Relaxed crystal structures

MnFe4Al8 (I-42m), relaxed in r2SCAN:
{"group": "I-42m", "cell": {"a": 8.836, "c": 8.882}, "sites": [["Mn", "4e", 0, 0, 0.3519], ["Fe", "8f", 0.3597, 0, 0], ["Fe", "8i", 0.8299, 0.8299, 0.8322], ["Al", "8i", 0.1067, 0.1067, 0.1044], ["Al", "8i", 0.3114, 0.3114, 0.0361], ["Al", "16j", 0.3114, 0.0353, 0.311]]}

LiFe4Al8 (I4/mmm), relaxed in r2SCAN:
{"group": "I4/mmm", "cell": {"a": 8.593, "c": 5.048}, "sites": [["Li", "2a", 0, 0, 0], ["Fe", "8f", 0.25, 0.25, 0.25], ["Al", "8i", 0.3236, 0, 0], ["Al", "8j", 0.2753, 0.5, 0]]}

TaFe4Al8 (I4/mmm), relaxed in r2SCAN:
{"group": "I4/mmm", "cell": {"a": 8.508, "c": 4.919}, "sites": [["Ta", "2a", 0, 0, 0], ["Fe", "8f", 0.25, 0.25, 0.25], ["Al", "8i", 0.3345, 0, 0], ["Al", "8j", 0.287, 0.5, 0]]}
